Relaxed structures from a DFT study of RuH(PF2)2 adsorbed on Ru(0001)

They can include metastable forms and reference structures, such as a clean host or a free molecule. Learned potentials proposed many of the starting structures, and made any amorphous part.

A slab (F4HP2Ru65), relaxed in rev-vdW-DF2 with the first 32 atoms held:
72
Lattice="10.8425 0 0 -5.4212 9.3898 0 0 0 22.5" pbc="T T F"
Ru 0 1.565 6
Ru 2.711 1.565 6
Ru 5.421 1.565 6
Ru 8.132 1.565 6
Ru -1.355 3.912 6
Ru 1.355 3.912 6
Ru 4.066 3.912 6
Ru 6.777 3.912 6
Ru -2.711 6.26 6
Ru 0 6.26 6
Ru 2.711 6.26 6
Ru 5.421 6.26 6
Ru -4.066 8.607 6
Ru -1.355 8.607 6
Ru 1.355 8.607 6
Ru 4.066 8.607 6
Ru 1.355 0.783 8.138
Ru 4.066 0.783 8.138
Ru 6.777 0.783 8.138
Ru 9.487 0.783 8.138
Ru 0 3.13 8.138
Ru 2.711 3.13 8.138
Ru 5.421 3.13 8.138
Ru 8.132 3.13 8.138
Ru -1.355 5.477 8.138
Ru 1.355 5.477 8.138
Ru 4.066 5.477 8.138
Ru 6.777 5.477 8.138
Ru -2.711 7.825 8.138
Ru 0 7.825 8.138
Ru 2.711 7.825 8.138
Ru 5.421 7.825 8.138
Ru 0.007 1.561 10.229
Ru 1.364 3.917 10.241
Ru 4.066 8.598 10.241
Ru 2.722 1.563 10.272
Ru 5.422 1.563 10.28
Ru 8.14 1.562 10.278
Ru -1.349 3.907 10.278
Ru 4.084 3.917 10.255
Ru 6.784 3.908 10.282
Ru 5.426 6.242 10.255
Ru -2.709 6.261 10.28
Ru 0.005 6.258 10.276
Ru 2.723 6.253 10.271
Ru -4.058 8.598 10.272
Ru -1.35 8.604 10.284
Ru 1.36 8.604 10.276
Ru 4.081 0.764 12.34
Ru 6.77 0.784 12.337
Ru 9.441 0.765 12.33
Ru 5.427 3.13 12.334
Ru -0.008 3.179 12.331
Ru -1.36 5.482 12.337
Ru 1.352 5.479 12.331
Ru 4.061 5.48 12.333
Ru 6.78 5.472 12.334
Ru -2.687 7.821 12.34
Ru 0.005 7.822 12.334
Ru 2.707 7.826 12.331
Ru 1.334 0.794 12.355
Ru 2.716 3.129 12.385
Ru 8.15 3.119 12.35
Ru 5.425 7.82 12.385
Ru -0.129 1.637 14.469
P 1.954 2.515 14.47
P 5.574 8.785 14.471
F 3.015 1.618 15.279
F -3.961 8.314 15.28
F 1.947 3.733 15.523
F 4.515 8.178 15.522
H 0.313 1.375 16.008

A slab (F4HP2Ru65), relaxed in rev-vdW-DF2 with the first 32 atoms held:
72
Lattice="10.8425 0 0 -5.4212 9.3898 0 0 0 22.5" pbc="T T F"
Ru 0 1.565 6
Ru 2.711 1.565 6
Ru 5.421 1.565 6
Ru 8.132 1.565 6
Ru -1.355 3.912 6
Ru 1.355 3.912 6
Ru 4.066 3.912 6
Ru 6.777 3.912 6
Ru -2.711 6.26 6
Ru 0 6.26 6
Ru 2.711 6.26 6
Ru 5.421 6.26 6
Ru -4.066 8.607 6
Ru -1.355 8.607 6
Ru 1.355 8.607 6
Ru 4.066 8.607 6
Ru 1.355 0.783 8.138
Ru 4.066 0.783 8.138
Ru 6.777 0.783 8.138
Ru 9.487 0.783 8.138
Ru 0 3.13 8.138
Ru 2.711 3.13 8.138
Ru 5.421 3.13 8.138
Ru 8.132 3.13 8.138
Ru -1.355 5.477 8.138
Ru 1.355 5.477 8.138
Ru 4.066 5.477 8.138
Ru 6.777 5.477 8.138
Ru -2.711 7.825 8.138
Ru 0 7.825 8.138
Ru 2.711 7.825 8.138
Ru 5.421 7.825 8.138
Ru 5.42 1.561 10.209
Ru 4.061 3.924 10.247
Ru 1.369 8.585 10.245
Ru 0.01 1.568 10.28
Ru 2.72 1.559 10.273
Ru 8.151 1.565 10.274
Ru -1.345 3.911 10.281
Ru 1.352 3.913 10.258
Ru 6.791 3.918 10.273
Ru 0.004 6.246 10.259
Ru -2.696 6.257 10.281
Ru 2.716 6.256 10.276
Ru 5.431 6.26 10.276
Ru -4.057 8.603 10.28
Ru -1.352 8.607 10.271
Ru 4.076 8.605 10.275
Ru 1.34 0.766 12.339
Ru 6.826 0.76 12.295
Ru 9.519 0.777 12.336
Ru 0.011 3.125 12.338
Ru 5.432 3.183 12.301
Ru -1.348 5.481 12.339
Ru 1.373 5.487 12.331
Ru 4.079 5.475 12.327
Ru 6.785 5.508 12.336
Ru -2.728 7.816 12.34
Ru 2.715 7.831 12.327
Ru 5.428 7.827 12.332
Ru 4.109 0.803 12.379
Ru 2.712 3.123 12.397
Ru 8.104 3.107 12.411
Ru 0.003 7.822 12.395
H 7.52 2.753 14.114
Ru 5.881 1.823 14.376
P 3.692 2.549 14.397
P 0.006 8.952 14.395
F 2.741 1.701 15.381
F 3.881 3.776 15.448
F 1.17 8.51 15.442
F -1.197 8.551 15.386

A slab (F4HP2Ru65), relaxed in rev-vdW-DF2 with the first 32 atoms held:
72
Lattice="10.8425 0 0 -5.4212 9.3898 0 0 0 22.5" pbc="T T F"
Ru 0 1.565 6
Ru 2.711 1.565 6
Ru 5.421 1.565 6
Ru 8.132 1.565 6
Ru -1.355 3.912 6
Ru 1.355 3.912 6
Ru 4.066 3.912 6
Ru 6.777 3.912 6
Ru -2.711 6.26 6
Ru 0 6.26 6
Ru 2.711 6.26 6
Ru 5.421 6.26 6
Ru -4.066 8.607 6
Ru -1.355 8.607 6
Ru 1.355 8.607 6
Ru 4.066 8.607 6
Ru 1.355 0.783 8.138
Ru 4.066 0.783 8.138
Ru 6.777 0.783 8.138
Ru 9.487 0.783 8.138
Ru 0 3.13 8.138
Ru 2.711 3.13 8.138
Ru 5.421 3.13 8.138
Ru 8.132 3.13 8.138
Ru -1.355 5.477 8.138
Ru 1.355 5.477 8.138
Ru 4.066 5.477 8.138
Ru 6.777 5.477 8.138
Ru -2.711 7.825 8.138
Ru 0 7.825 8.138
Ru 2.711 7.825 8.138
Ru 5.421 7.825 8.138
Ru 2.709 1.553 10.245
Ru 4.077 3.907 10.227
Ru 5.426 6.267 10.248
Ru 0.007 1.561 10.271
Ru 5.43 1.561 10.274
Ru 8.136 1.562 10.282
Ru -1.354 3.911 10.28
Ru 1.358 3.911 10.271
Ru 6.787 3.909 10.26
Ru -2.689 6.264 10.251
Ru 0.009 6.258 10.286
Ru 2.72 6.258 10.274
Ru -4.056 8.605 10.277
Ru -1.351 8.593 10.253
Ru 1.358 8.606 10.28
Ru 4.071 8.605 10.275
Ru 1.343 0.771 12.33
Ru 6.805 0.775 12.339
Ru 9.493 0.784 12.332
Ru -0.028 3.128 12.329
Ru 8.137 3.115 12.333
Ru -1.348 5.476 12.332
Ru 4.077 5.505 12.337
Ru -2.713 7.835 12.332
Ru 0.002 7.827 12.332
Ru 2.709 7.824 12.337
Ru 5.413 7.829 12.33
Ru 4.071 0.777 12.379
Ru 2.642 3.131 12.374
Ru 5.426 3.154 12.36
Ru 1.348 5.493 12.35
Ru 6.794 5.488 12.381
H 2.136 3.646 13.991
P 4.312 1.843 14.383
Ru 3.954 4.1 14.433
P 6.06 5.01 14.504
F 5.634 1.433 15.217
F 7.113 4.16 15.382
F 6.047 6.291 15.494
F 3.294 1.367 15.552

A slab (F4HP2Ru65), relaxed in rev-vdW-DF2 with the first 32 atoms held:
72
Lattice="10.8425 0 0 -5.4212 9.3898 0 0 0 22.5" pbc="T T F"
Ru 0 1.565 6
Ru 2.711 1.565 6
Ru 5.421 1.565 6
Ru 8.132 1.565 6
Ru -1.355 3.912 6
Ru 1.355 3.912 6
Ru 4.066 3.912 6
Ru 6.777 3.912 6
Ru -2.711 6.26 6
Ru 0 6.26 6
Ru 2.711 6.26 6
Ru 5.421 6.26 6
Ru -4.066 8.607 6
Ru -1.355 8.607 6
Ru 1.355 8.607 6
Ru 4.066 8.607 6
Ru 1.355 0.783 8.138
Ru 4.066 0.783 8.138
Ru 6.777 0.783 8.138
Ru 9.487 0.783 8.138
Ru 0 3.13 8.138
Ru 2.711 3.13 8.138
Ru 5.421 3.13 8.138
Ru 8.132 3.13 8.138
Ru -1.355 5.477 8.138
Ru 1.355 5.477 8.138
Ru 4.066 5.477 8.138
Ru 6.777 5.477 8.138
Ru -2.711 7.825 8.138
Ru 0 7.825 8.138
Ru 2.711 7.825 8.138
Ru 5.421 7.825 8.138
Ru 6.783 3.897 10.245
Ru -1.339 8.61 10.245
Ru 0.002 1.563 10.277
Ru 2.711 1.566 10.271
Ru 5.421 1.565 10.264
Ru 8.14 1.559 10.283
Ru -1.355 3.912 10.259
Ru 1.352 3.914 10.267
Ru 4.066 3.911 10.271
Ru 5.433 6.245 10.263
Ru -2.728 6.269 10.257
Ru 0.001 6.26 10.259
Ru 2.714 6.26 10.277
Ru -4.047 8.605 10.262
Ru 1.364 8.603 10.283
Ru 4.07 8.605 10.267
Ru 1.362 0.809 12.335
Ru 4.066 0.785 12.328
Ru 6.771 0.785 12.326
Ru 9.48 0.796 12.334
Ru 0 3.12 12.331
Ru 2.701 3.135 12.326
Ru 5.419 3.129 12.328
Ru 8.121 3.11 12.326
Ru 1.364 5.483 12.331
Ru 4.046 5.458 12.335
Ru 0.012 7.844 12.325
Ru 2.695 7.824 12.334
Ru 6.666 5.362 12.354
Ru -1.322 5.458 12.437
Ru -2.666 7.978 12.353
Ru 5.389 7.843 12.45
Ru -3.287 6.596 14.274
P -1.37 5.477 14.671
P 5.598 7.699 14.671
F -1.441 4.139 15.53
F -0.239 6.178 15.542
F 4.516 6.936 15.555
F -5.166 9.003 15.581
H -3.338 6.631 15.921

A slab (F4HP2Ru65), relaxed in rev-vdW-DF2 with the first 32 atoms held:
72
Lattice="10.8425 0 0 -5.4212 9.3898 0 0 0 22.5" pbc="T T F"
Ru 0 1.565 6
Ru 2.711 1.565 6
Ru 5.421 1.565 6
Ru 8.132 1.565 6
Ru -1.355 3.912 6
Ru 1.355 3.912 6
Ru 4.066 3.912 6
Ru 6.777 3.912 6
Ru -2.711 6.26 6
Ru 0 6.26 6
Ru 2.711 6.26 6
Ru 5.421 6.26 6
Ru -4.066 8.607 6
Ru -1.355 8.607 6
Ru 1.355 8.607 6
Ru 4.066 8.607 6
Ru 1.355 0.783 8.138
Ru 4.066 0.783 8.138
Ru 6.777 0.783 8.138
Ru 9.487 0.783 8.138
Ru 0 3.13 8.138
Ru 2.711 3.13 8.138
Ru 5.421 3.13 8.138
Ru 8.132 3.13 8.138
Ru -1.355 5.477 8.138
Ru 1.355 5.477 8.138
Ru 4.066 5.477 8.138
Ru 6.777 5.477 8.138
Ru -2.711 7.825 8.138
Ru 0 7.825 8.138
Ru 2.711 7.825 8.138
Ru 5.421 7.825 8.138
Ru 4.082 3.912 10.249
Ru 2.723 6.265 10.236
Ru 0.009 1.562 10.283
Ru 2.719 1.55 10.267
Ru 5.428 1.557 10.259
Ru 8.137 1.56 10.266
Ru -1.348 3.911 10.273
Ru 1.356 3.907 10.262
Ru 6.791 3.913 10.262
Ru -2.703 6.258 10.284
Ru -0.003 6.263 10.257
Ru 5.429 6.258 10.279
Ru -4.058 8.598 10.276
Ru -1.353 8.599 10.282
Ru 1.358 8.607 10.258
Ru 4.079 8.609 10.257
Ru 1.354 0.754 12.35
Ru 4.077 0.759 12.325
Ru 6.786 0.788 12.33
Ru 9.477 0.784 12.336
Ru 8.135 3.114 12.335
Ru -1.347 5.475 12.335
Ru 1.376 5.457 12.333
Ru 6.808 5.487 12.331
Ru -2.705 7.826 12.337
Ru -0.006 7.815 12.325
Ru 5.443 7.835 12.329
Ru -0.017 3.136 12.368
Ru 2.707 3.145 12.352
Ru 5.431 3.124 12.393
Ru 4.036 5.466 12.374
Ru 2.716 7.834 12.39
H 1.396 2.364 13.443
P 4.559 3.792 14.397
P 2.831 6.831 14.433
Ru 2.443 4.61 14.517
F 5.565 4.641 15.329
F 4.082 7.271 15.349
F 4.369 2.599 15.493
F 1.712 7.309 15.515
